Relaxed crystal structures

FePd3Sb2 (P-6m2), relaxed in r2SCAN:
{"group": "P-6m2", "cell": {"a": 4.536, "c": 5.726}, "sites": [["Fe", "1c", "1/3", "2/3", 0], ["Sb", "1e", "2/3", "1/3", 0], ["Sb", "1d", "1/3", "2/3", 0.5], ["Pd", "1f", "2/3", "1/3", 0.5], ["Pd", "2g", 0, 0, 0.2454]]}

MnFePd2 (Cmmm), relaxed in r2SCAN:
{"group": "Cmmm", "cell": {"a": 11.3, "b": 5.65, "c": 3.576}, "sites": [["Fe", "4g", 0.1252, 0, 0], ["Mn", "4g", 0.3753, 0, 0], ["Pd", "4j", 0, 0.2438, 0.5], ["Pd", "4f", 0.25, 0.25, 0.5]]}

Pd2FeGa (I4/mmm), relaxed in r2SCAN:
{"group": "I4/mmm", "cell": {"a": 4.487, "c": 5.616}, "sites": [["Fe", "2a", 0, 0, 0], ["Pd", "4d", 0, 0.5, 0.25], ["Ga", "2b", 0, 0, 0.5]]}

FeIrPd2 (I4/mmm), relaxed in r2SCAN:
{"group": "I4/mmm", "cell": {"a": 3.798, "c": 7.902}, "sites": [["Fe", "2a", 0, 0, 0], ["Pd", "4d", 0, 0.5, 0.25], ["Ir", "2b", 0, 0, 0.5]]}

FeRuPd2 (I4/mmm), relaxed in r2SCAN:
{"group": "I4/mmm", "cell": {"a": 3.818, "c": 7.842}, "sites": [["Fe", "2a", 0, 0, 0], ["Pd", "4d", 0, 0.5, 0.25], ["Ru", "2b", 0, 0, 0.5]]}

Mn3FePd4 (Cmmm), relaxed in r2SCAN:
{"group": "Cmmm", "cell": {"a": 8.019, "b": 8.099, "c": 3.579}, "sites": [["Mn", "2a", 0, 0, 0], ["Mn", "4e", 0.25, 0.25, 0], ["Fe", "2b", 0.5, 0, 0], ["Pd", "4h", 0.2547, 0, 0.5], ["Pd", "4j", 0, 0.248, 0.5]]}

TiFePd6 (P63/mmc), relaxed in r2SCAN:
{"group": "P6_3/mmc", "cell": {"a": 5.508, "c": 8.898}, "sites": [["Fe", "2a", 0, 0, 0], ["Ti", "2c", "1/3", "2/3", 0.25], ["Pd", "6g", 0.5, 0, 0], ["Pd", "6h", 0.835, 0.67, 0.25]]}

Fe2Pd3Zn (Cmmm), relaxed in r2SCAN:
{"group": "Cmmm", "cell": {"a": 11.935, "b": 3.991, "c": 3.508}, "sites": [["Zn", "2a", 0, 0, 0], ["Fe", "4g", 0.3266, 0, 0], ["Pd", "2c", 0.5, 0, 0.5], ["Pd", "4h", 0.165, 0, 0.5]]}
